Relaxed structures from a DFT study of an N dangling bond (backed by two Si) near the interface of Si4O5N2 on Si(001)

They can include metastable forms and reference structures, such as a clean host or a free molecule. Learned potentials proposed many of the starting structures, and made any amorphous part.

A reaction's end (H6N22O54Si154), relaxed in r2SCAN:
236
Lattice="11.5491 0 0 0 11.5491 0 -0.5436 -0.5228 28.8671" pbc="T T T"
O 10.929 7.314 0.132
O 0.386 11.341 0.288
O 3.298 11.315 0.319
Si 10.29 11.41 0.493
Si 2.221 3.558 0.624
Si 9.336 3.824 0.583
O 5.14 6.026 0.588
Si 4.94 11.245 0.625
Si 4.555 7.537 0.652
Si 5.249 3.3 0.845
Si 9.494 7.446 0.993
Si 2.259 7.59 1.017
Si 1.836 11.342 1.109
Si 9.554 1.773 1.82
O 5.554 8.073 1.823
Si 5.481 5.258 2.042
Si 1.791 5.518 2.004
Si 9.551 9.574 1.958
Si 5.486 1.454 2.13
Si 1.829 1.827 2.204
Si 9.385 5.516 2.22
Si 5.53 9.659 2.288
Si 1.811 9.422 2.382
Si 7.58 1.713 3.267
Si 11.353 1.855 3.405
Si 11.406 5.549 3.422
Si 7.4 5.612 3.416
Si 7.614 9.647 3.387
Si 3.644 5.556 3.498
Si 11.333 9.453 3.515
Si 3.687 1.726 3.613
Si 3.684 9.563 3.737
Si 7.493 3.649 4.728
Si 7.497 7.61 4.707
Si 7.579 -0.073 4.819
Si 11.353 7.492 4.807
Si 11.361 11.446 4.781
Si 3.693 3.682 4.907
Si 11.376 3.697 4.856
Si 3.691 7.508 4.869
Si 3.635 11.45 5.041
Si 9.406 7.528 6.135
Si 9.474 -0.108 6.19
Si 1.741 3.678 6.233
Si 5.638 3.669 6.208
Si 9.41 3.696 6.159
Si 1.73 7.529 6.184
Si 5.634 7.551 6.18
Si 1.665 11.432 6.25
Si 5.65 11.424 6.216
Si 5.641 5.622 7.548
Si 9.413 5.624 7.538
Si 1.703 9.471 7.531
Si 5.608 9.478 7.546
Si 9.441 9.475 7.506
Si 1.718 1.777 7.61
Si 5.62 1.764 7.589
Si 9.448 1.79 7.569
Si 1.738 5.623 7.575
Si 3.674 1.75 8.919
Si 7.529 1.756 8.941
Si 3.691 5.629 8.913
Si 7.526 5.625 8.945
Si 11.347 5.627 8.923
Si 3.641 9.492 8.868
Si 7.531 9.486 8.903
Si 11.352 9.482 8.901
Si 11.358 1.777 8.956
Si -0.182 -0.165 10.31
Si 3.652 -0.172 10.281
Si 7.516 -0.164 10.316
Si -0.183 3.692 10.293
Si 3.676 3.674 10.259
Si 7.513 3.678 10.274
Si -0.181 7.583 10.269
Si 3.653 7.592 10.251
Si 7.523 7.579 10.274
Si 9.428 3.641 11.616
Si 1.762 3.655 11.635
Si 5.589 3.682 11.628
Si 9.454 7.603 11.624
Si 5.576 7.657 11.605
Si 1.756 -0.175 11.685
Si 5.557 -0.164 11.659
Si 9.447 -0.159 11.68
Si 1.739 7.555 11.652
Si 9.47 5.611 12.84
Si 5.529 5.694 12.845
Si 5.554 1.755 13.015
Si 1.746 5.584 12.962
Si 1.735 1.751 13.059
Si 9.433 1.756 13.054
Si 1.794 9.457 13.078
Si 5.606 9.519 13.109
Si 9.438 9.49 13.072
Si 7.506 5.772 14.042
Si -0.225 5.433 14.248
Si 3.686 5.672 14.306
Si -0.196 1.702 14.442
Si 7.47 1.722 14.38
Si 3.664 1.807 14.435
Si -0.163 9.412 14.397
Si 3.703 9.453 14.526
Si 7.546 9.62 14.513
Si 7.318 3.856 15.286
Si -0.141 7.357 15.528
Si 7.517 7.545 15.592
Si 3.602 3.805 15.742
Si -0.199 -0.247 15.81
Si 3.722 -0.107 15.815
Si -0.276 3.608 15.835
Si 3.721 7.468 15.876
Si 7.609 -0.019 16.055
Si 9.055 3.856 16.751
Si 5.612 4.439 16.801
Si 9.472 7.079 16.782
Si 1.668 6.875 16.931
Si 1.733 0.161 17.026
H 1.714 1.659 17.032
Si 5.768 6.793 16.95
Si 1.693 4.364 17.063
Si 5.566 -0.05 17.311
N 9.273 5.424 17.414
Si 9.665 -0.05 17.48
O 8.29 2.751 17.776
O 1.346 7.849 18.221
O 5.348 10.101 18.206
O 6.03 3.942 18.347
N 5.636 1.333 18.428
N 9.753 7.629 18.419
O 10.23 1.11 18.527
O 1.986 3.678 18.53
O 6.271 6.967 18.507
O 9.44 10.228 18.465
Si 6.89 2.586 18.607
Si 9.691 5.998 18.954
Si 1.827 -0.065 19.363
O 11.127 5.438 19.448
Si 9.364 8.929 19.43
O 3.394 8.657 19.55
Si 4.407 9.927 19.546
N 3.544 -0.114 19.613
Si 1.785 8.361 19.687
Si 4.525 1.309 19.793
N 1.031 1.475 19.947
Si 7.122 7.04 19.891
Si 10.854 1.317 20.034
Si 1.909 3.031 20.023
N 7.779 8.646 20.028
O 7.396 2.293 20.106
N 8.467 5.905 20.124
N 1.168 9.981 20.059
N 3.472 2.515 20.566
O 1.345 7.09 20.67
O 7.539 -0.326 20.829
Si 0.429 5.686 20.826
O 10.351 9.024 20.767
O 5.384 9.69 20.811
O 10.582 -0.011 20.905
O 10.129 2.496 20.887
O 1.308 4.28 20.941
H 6.119 6.812 20.932
Si 6.987 9.722 21.078
Si 7.035 1.168 21.241
Si -0.122 10.191 21.182
N 5.353 1.148 21.346
Si 9.013 5.638 21.734
N 10.724 5.885 22.005
H 2.881 0.531 22.1
Si 3.866 1.616 22.071
O 8.612 4.147 22.232
Si 9.243 2.666 22.26
O 7.983 1.646 22.458
O 8.063 6.668 22.556
O 7.253 9.241 22.619
O 0.524 10.397 22.67
Si 7.21 7.784 23.325
O 5.627 7.348 23.408
O 3.957 2.047 23.647
O 10.165 2.418 23.554
Si 11.005 6.199 23.701
O 10.668 7.817 23.953
Si 0.99 10.888 24.167
H 7.096 4.385 24.312
N 0.879 5.615 24.274
O 2.493 -0.052 24.387
O 9.664 5.554 24.436
O 3.214 8.05 24.361
O 0.035 0.538 24.669
Si 4.688 7.489 24.706
Si 3.561 1.059 24.91
Si 10.46 1.659 24.939
N 7.823 7.738 24.926
N 7.134 4.953 25.148
N 0.861 9.457 25.099
Si 8.42 6.089 25.298
Si 10.868 8.738 25.263
O 4.581 5.963 25.43
O 9.772 9.911 25.446
O 4.882 0.3 25.464
O 9.17 0.916 25.59
Si 2.178 8.497 25.56
N 5.367 8.58 25.839
H 3.416 5.237 25.916
Si 1.237 5.662 25.853
O 10.938 2.776 25.994
Si 7.052 8.816 26.036
N 7.247 10.54 26.022
O 2.995 2.017 26.106
Si 5.811 5.108 26.187
Si 8.879 11.012 26.238
O 2.661 4.643 26.331
O 1.886 7.09 26.323
O 10.891 7.854 26.623
O 2.957 9.428 26.623
Si 5.92 -0.091 26.665
N 5.14 3.647 26.796
N 8.88 6.126 26.938
Si 3.453 3.269 27.035
N 0.041 5.238 27.026
Si 4.43 9.102 27.171
O 6.5 1.271 27.329
Si -0.364 3.605 27.342
O 6.314 6.016 27.432
Si 10.472 6.493 27.4
O 7.462 8.368 27.551
O 9.199 11.017 27.836
Si 6.134 2.735 27.945
Si 7.655 6.787 27.947
N 5.096 10.524 27.888
O 0.857 2.855 28.086
O 4.334 7.882 28.209
O 7.519 3.424 28.415
O 10.015 3.561 28.43
H 1.202 7.331 28.533
N 3.242 3 28.734

A reaction's end (H6N22O54Si154), relaxed in HSE06:
236
Lattice="11.5491 0 0 0 11.5491 0 -0.5436 -0.5228 28.8671" pbc="T T T"
O 10.914 7.281 0.16
O 3.298 11.319 0.343
O 0.39 11.352 0.326
Si 10.299 11.417 0.521
Si 9.299 3.83 0.572
O 5.149 6.031 0.613
Si 4.939 11.248 0.632
Si 2.196 3.564 0.663
Si 4.572 7.539 0.677
Si 5.18 3.291 0.831
Si 9.474 7.444 0.999
Si 2.273 7.583 1.041
Si 1.843 11.351 1.137
Si 9.565 1.787 1.829
O 5.552 8.075 1.86
Si 1.798 5.522 2.044
Si 9.556 9.573 1.971
Si 5.479 1.46 2.137
Si 5.466 5.237 2.051
Si 1.842 1.83 2.242
Si 9.381 5.512 2.227
Si 5.532 9.666 2.3
Si 1.816 9.422 2.394
Si 7.581 1.719 3.268
Si 11.357 1.859 3.423
Si 7.393 5.599 3.423
Si 11.401 5.555 3.437
Si 7.618 9.649 3.397
Si 3.649 5.561 3.523
Si 11.337 9.452 3.527
Si 3.699 1.724 3.64
Si 3.687 9.567 3.751
Si 7.497 3.645 4.74
Si 7.499 7.606 4.709
Si 7.583 -0.067 4.823
Si 11.354 7.494 4.821
Si 11.363 11.448 4.79
Si 3.701 3.684 4.926
Si 11.378 3.702 4.869
Si 3.698 7.514 4.885
Si 3.641 11.449 5.062
Si 9.405 7.53 6.142
Si 9.477 -0.106 6.197
Si 1.747 3.682 6.243
Si 5.646 3.67 6.223
Si 9.413 3.698 6.169
Si 1.734 7.532 6.194
Si 5.642 7.555 6.19
Si 5.66 11.425 6.226
Si 1.666 -0.114 6.26
Si 9.418 5.628 7.545
Si 1.708 9.474 7.539
Si 9.444 9.478 7.512
Si 1.723 1.78 7.618
Si 5.628 1.765 7.599
Si 9.454 1.792 7.576
Si 1.745 5.627 7.583
Si 5.65 5.626 7.557
Si 5.619 9.481 7.555
Si 3.68 1.752 8.923
Si 7.538 1.758 8.948
Si 3.699 5.634 8.918
Si 11.354 5.632 8.928
Si 3.649 9.496 8.871
Si 7.54 9.49 8.912
Si 11.357 9.486 8.905
Si 11.364 1.78 8.962
Si 7.534 5.631 8.953
Si -0.174 -0.161 10.313
Si 3.661 -0.168 10.285
Si 7.526 -0.16 10.323
Si -0.174 3.697 10.295
Si 3.686 3.678 10.26
Si 7.523 3.682 10.277
Si -0.173 7.588 10.272
Si 3.661 7.598 10.254
Si 7.533 7.584 10.282
Si 9.438 3.646 11.617
Si 1.773 3.661 11.634
Si 5.599 3.685 11.627
Si 9.464 7.61 11.629
Si 5.583 7.664 11.608
Si 1.764 -0.17 11.687
Si 5.566 -0.16 11.663
Si 9.458 -0.153 11.684
Si 1.748 7.563 11.653
Si 9.484 5.617 12.838
Si 5.538 5.696 12.84
Si 5.565 1.76 13.015
Si 1.758 5.591 12.959
Si 1.748 1.759 13.056
Si 9.445 1.764 13.054
Si 1.804 9.464 13.079
Si 5.617 9.524 13.111
Si 9.449 9.497 13.076
Si 7.516 5.777 14.031
Si -0.211 5.443 14.245
Si 3.698 5.674 14.302
Si -0.182 1.715 14.437
Si 7.482 1.726 14.378
Si 3.675 1.814 14.433
Si -0.152 9.423 14.399
Si 3.713 9.459 14.525
Si 7.556 9.628 14.515
Si 7.332 3.864 15.277
Si -0.123 7.365 15.528
Si 7.531 7.544 15.58
Si 3.613 3.811 15.739
Si -0.185 -0.229 15.805
Si 3.732 -0.098 15.812
Si -0.264 3.621 15.829
Si 3.741 7.468 15.864
Si 7.618 -0.01 16.056
Si 9.065 3.863 16.745
Si 5.625 4.447 16.788
Si 9.484 7.077 16.77
Si 5.787 6.797 16.943
Si 1.693 6.876 16.919
Si 1.745 0.191 17.018
H 1.728 1.691 17.012
Si 1.705 4.373 17.057
Si 5.571 -0.035 17.312
N 9.289 5.428 17.415
Si 9.678 -0.036 17.473
O 8.294 2.757 17.762
O 1.392 7.835 18.225
O 5.354 10.121 18.209
O 6.037 3.949 18.331
N 5.641 1.349 18.425
N 9.757 7.637 18.405
O 9.468 10.233 18.447
O 10.237 1.113 18.536
O 1.978 3.713 18.544
O 6.293 6.978 18.498
Si 6.896 2.597 18.596
Si 9.694 6.015 18.949
Si 1.843 -0.047 19.354
Si 9.383 8.942 19.414
O 11.124 5.457 19.465
N 3.556 -0.096 19.611
O 3.418 8.674 19.568
Si 4.425 9.949 19.554
Si 1.813 8.375 19.682
Si 4.534 1.327 19.789
N 1.043 1.492 19.942
Si 7.139 7.071 19.881
Si 10.868 1.318 20.036
Si 1.918 3.044 20.023
N 7.798 8.674 20.014
N 1.19 9.992 20.042
O 7.402 2.311 20.095
N 8.483 5.936 20.128
N 3.476 2.526 20.569
O 1.355 7.108 20.675
O 10.377 9.03 20.744
O 7.553 -0.3 20.827
Si 0.441 5.712 20.817
O 5.41 9.714 20.81
O 10.617 -0.011 20.907
O 10.146 2.485 20.906
H 6.138 6.847 20.927
O 1.319 4.303 20.963
Si 7.011 9.745 21.074
Si 7.041 1.19 21.231
Si -0.094 10.19 21.172
N 5.362 1.169 21.336
Si 9.012 5.654 21.733
N 10.747 5.885 22.031
H 2.9 0.519 22.083
Si 3.874 1.613 22.07
O 8.639 4.159 22.216
Si 9.25 2.671 22.267
O 7.981 1.668 22.452
O 8.083 6.689 22.562
O 7.304 9.262 22.604
O 0.548 10.362 22.663
Si 7.215 7.812 23.321
O 5.629 7.43 23.374
O 3.951 2.041 23.641
O 10.155 2.438 23.575
H 1.255 4.747 23.726
Si 10.951 6.17 23.722
O 10.79 7.75 24.085
Si 1.006 10.886 24.155
H 7.074 4.377 24.349
N 0.846 5.461 24.311
O 3.225 8.084 24.348
O 2.505 -0.055 24.365
O 9.634 5.544 24.452
O 0.04 0.542 24.612
Si 4.705 7.511 24.7
Si 3.581 1.042 24.912
Si 10.482 1.658 24.947
N 7.818 7.751 24.923
N 0.879 9.482 25.124
N 7.108 4.954 25.176
Si 8.377 6.094 25.316
O 4.904 0.262 25.424
O 4.608 6.028 25.383
Si 10.907 8.755 25.358
Si 2.192 8.493 25.549
O 9.784 9.905 25.468
O 9.211 0.911 25.617
N 5.369 8.619 25.836
O 11.01 2.764 25.987
Si 1.339 5.542 25.963
Si 7.049 8.833 26.044
N 7.265 10.554 26.041
O 3.042 1.959 26.129
Si 5.737 5.147 26.177
O 1.804 7.068 26.217
Si 8.895 11.012 26.267
O 2.47 4.467 26.389
Si 5.916 -0.084 26.661
O 10.897 7.908 26.728
O 2.95 9.364 26.666
N 5.096 3.679 26.804
N 8.871 6.167 26.938
Si 3.401 3.293 27.014
N -0.005 5.245 27.004
Si 4.444 9.097 27.188
O 6.461 1.297 27.308
Si -0.404 3.607 27.351
O 6.301 6.029 27.427
Si 10.46 6.507 27.424
O 7.449 8.38 27.556
Si 6.065 2.751 27.938
Si 7.632 6.798 27.946
N 5.085 10.537 27.89
O 9.217 11.014 27.859
O 0.706 2.842 28.226
O 4.369 7.897 28.248
O 9.869 3.583 28.307
O 7.419 3.422 28.505
H 1.213 7.287 28.549
N 3.182 2.996 28.729

A reaction's end (H6N22O54Si154), relaxed in HSE06:
236
Lattice="11.5491 0 0 0 11.5491 0 -0.5436 -0.5228 28.8671" pbc="T T T"
O 10.911 7.268 0.155
O 0.382 11.349 0.33
O 3.291 11.312 0.347
Si 10.292 11.413 0.535
Si 9.303 3.825 0.576
O 5.152 6.033 0.604
Si 4.932 11.247 0.634
Si 2.205 3.55 0.665
Si 4.56 7.538 0.667
Si 5.186 3.292 0.833
Si 9.482 7.435 1.005
Si 2.264 7.576 1.041
Si 1.836 11.345 1.141
Si 9.563 1.785 1.838
O 5.549 8.077 1.844
Si 5.465 5.244 2.046
Si 1.794 5.513 2.041
Si 9.554 9.566 1.977
Si 5.48 1.46 2.137
Si 1.844 1.823 2.247
Si 9.375 5.505 2.233
Si 5.528 9.662 2.297
Si 1.813 9.415 2.397
Si 7.578 1.716 3.272
Si 11.358 1.858 3.427
Si 7.387 5.601 3.425
Si 11.4 5.55 3.437
Si 7.613 9.645 3.397
Si 3.647 5.559 3.518
Si 11.336 9.448 3.532
Si 3.701 1.72 3.643
Si 3.686 9.563 3.751
Si 7.494 3.645 4.741
Si 7.497 7.605 4.713
Si 7.583 -0.071 4.824
Si 11.353 7.489 4.822
Si 11.363 11.445 4.792
Si 3.702 3.684 4.924
Si 11.377 3.7 4.873
Si 3.696 7.51 4.883
Si 3.643 11.445 5.063
Si 9.405 7.528 6.143
Si 9.477 -0.108 6.198
Si 1.748 3.682 6.243
Si 5.645 3.67 6.224
Si 9.411 3.697 6.17
Si 1.734 7.53 6.194
Si 5.64 7.553 6.191
Si 5.661 11.422 6.228
Si 1.667 11.433 6.26
Si 9.418 5.627 7.546
Si 1.709 9.473 7.539
Si 9.445 9.477 7.513
Si 1.724 1.779 7.617
Si 5.628 1.763 7.598
Si 9.454 1.79 7.575
Si 1.746 5.627 7.584
Si 5.649 5.625 7.558
Si 5.619 9.479 7.557
Si 3.681 1.752 8.923
Si 7.538 1.758 8.947
Si 3.7 5.634 8.919
Si 11.354 5.632 8.928
Si 3.649 9.496 8.872
Si 7.541 9.489 8.912
Si 11.358 9.486 8.905
Si 11.365 1.78 8.961
Si 7.534 5.631 8.953
Si -0.173 -0.161 10.313
Si 3.662 -0.168 10.285
Si 7.527 -0.161 10.322
Si -0.172 3.697 10.294
Si 3.688 3.677 10.259
Si 7.525 3.682 10.275
Si -0.172 7.589 10.273
Si 3.662 7.599 10.255
Si 7.535 7.584 10.281
Si 9.44 3.647 11.616
Si 1.775 3.662 11.633
Si 5.601 3.685 11.625
Si 9.466 7.611 11.629
Si 5.586 7.665 11.607
Si 1.766 -0.168 11.687
Si 5.569 -0.159 11.662
Si 9.459 -0.153 11.684
Si 1.749 7.564 11.654
Si 9.486 5.618 12.837
Si 5.541 5.697 12.836
Si 5.568 1.761 13.013
Si 1.76 5.591 12.957
Si 1.75 1.761 13.055
Si 9.447 1.765 13.053
Si 1.805 9.466 13.081
Si 5.62 9.526 13.111
Si 9.451 9.498 13.076
Si 7.517 5.779 14.03
Si -0.209 5.443 14.243
Si 3.702 5.675 14.297
Si -0.18 1.718 14.435
Si 7.485 1.73 14.377
Si 3.679 1.815 14.43
Si -0.15 9.425 14.401
Si 3.717 9.461 14.524
Si 7.559 9.631 14.515
Si 7.336 3.867 15.279
Si -0.12 7.364 15.525
Si 7.532 7.546 15.578
Si 3.618 3.813 15.732
Si -0.181 -0.224 15.804
Si 3.738 -0.096 15.811
Si -0.261 3.623 15.828
Si 3.743 7.469 15.861
Si 7.622 -0.004 16.055
Si 9.069 3.867 16.747
Si 5.627 4.449 16.788
Si 9.486 7.078 16.764
Si 5.787 6.799 16.942
Si 1.697 6.873 16.916
Si 1.751 0.192 17.014
H 1.733 1.691 17.006
Si 1.712 4.369 17.052
Si 5.578 -0.029 17.312
N 9.292 5.431 17.419
Si 9.684 -0.02 17.474
O 8.296 2.762 17.765
O 1.402 7.836 18.219
O 5.365 10.124 18.207
O 6.038 3.953 18.333
N 5.649 1.351 18.429
N 9.762 7.646 18.395
O 9.477 10.245 18.443
O 10.236 1.127 18.544
O 1.996 3.693 18.526
O 6.289 6.982 18.5
Si 6.899 2.603 18.598
Si 9.706 6.027 18.947
Si 1.85 -0.048 19.349
Si 9.39 8.95 19.402
O 11.129 5.469 19.471
Si 4.432 9.952 19.549
N 3.563 -0.096 19.607
O 3.43 8.675 19.561
Si 1.825 8.372 19.677
Si 4.538 1.329 19.792
N 1.05 1.487 19.939
Si 7.143 7.088 19.874
Si 10.879 1.315 20.041
Si 1.924 3.044 20.016
N 7.804 8.689 20.002
N 1.198 9.989 20.033
O 7.407 2.323 20.101
N 8.49 5.96 20.129
N 3.48 2.524 20.567
O 1.374 7.109 20.67
O 10.383 9.025 20.733
O 7.563 -0.289 20.835
Si 0.461 5.71 20.823
O 5.418 9.722 20.807
O 10.62 -0.018 20.901
O 10.169 2.473 20.939
O 1.318 4.297 20.932
H 6.157 6.87 20.936
Si 7.018 9.756 21.066
Si 7.04 1.2 21.232
Si -0.087 10.183 21.159
N 5.364 1.172 21.339
Si 9.04 5.688 21.724
N 10.758 5.933 22.024
H 2.9 0.516 22.08
Si 3.871 1.614 22.073
O 8.674 4.187 22.219
Si 9.248 2.682 22.272
O 7.981 1.685 22.455
O 8.096 6.67 22.608
O 7.315 9.259 22.593
O 0.548 10.349 22.65
Si 7.205 7.816 23.31
O 5.623 7.436 23.369
O 3.954 2.026 23.645
O 10.084 2.523 23.652
Si -0.426 6.228 23.693
O 10.607 7.734 24.095
Si 0.987 10.867 24.148
H 6.99 4.496 24.266
N 0.885 5.532 24.308
O 3.215 8.079 24.349
O 2.472 -0.051 24.378
H 9.728 4.508 24.519
O 9.649 5.476 24.457
O -0.003 0.529 24.572
Si 4.69 7.505 24.694
Si 3.561 1.041 24.917
N 7.796 7.755 24.924
Si 10.465 1.647 24.968
N 0.851 9.438 25.088
N 7.117 4.936 25.167
Si 8.316 6.134 25.343
O 4.883 0.249 25.425
O 4.628 6.016 25.365
Si 10.873 8.735 25.355
O 9.764 9.896 25.497
O 9.195 0.9 25.632
Si 2.177 8.466 25.559
N 5.353 8.611 25.838
Si 1.344 5.558 25.895
O 10.974 2.759 26.011
N 7.247 10.552 26.048
O 3.038 1.96 26.136
Si 7.025 8.838 26.057
Si 5.731 5.136 26.18
O 1.867 7.063 26.293
Si 8.876 11.005 26.288
O 2.469 4.484 26.423
O 2.931 9.399 26.637
Si 5.895 -0.085 26.662
O 10.909 7.892 26.726
N 5.098 3.675 26.807
N 8.881 6.169 26.925
Si 3.39 3.306 27.012
N 0.009 5.23 27.005
Si 4.412 9.105 27.178
O 6.45 1.292 27.306
Si -0.38 3.608 27.373
O 6.319 6.021 27.417
Si 10.486 6.487 27.422
O 7.45 8.374 27.558
Si 6.068 2.747 27.939
N 5.071 10.534 27.89
O 9.195 11.013 27.878
Si 7.64 6.795 27.955
O 0.714 2.804 28.231
O 4.34 7.902 28.237
O 9.894 3.597 28.339
O 7.437 3.409 28.484
H 1.202 7.29 28.553
N 3.19 2.99 28.733
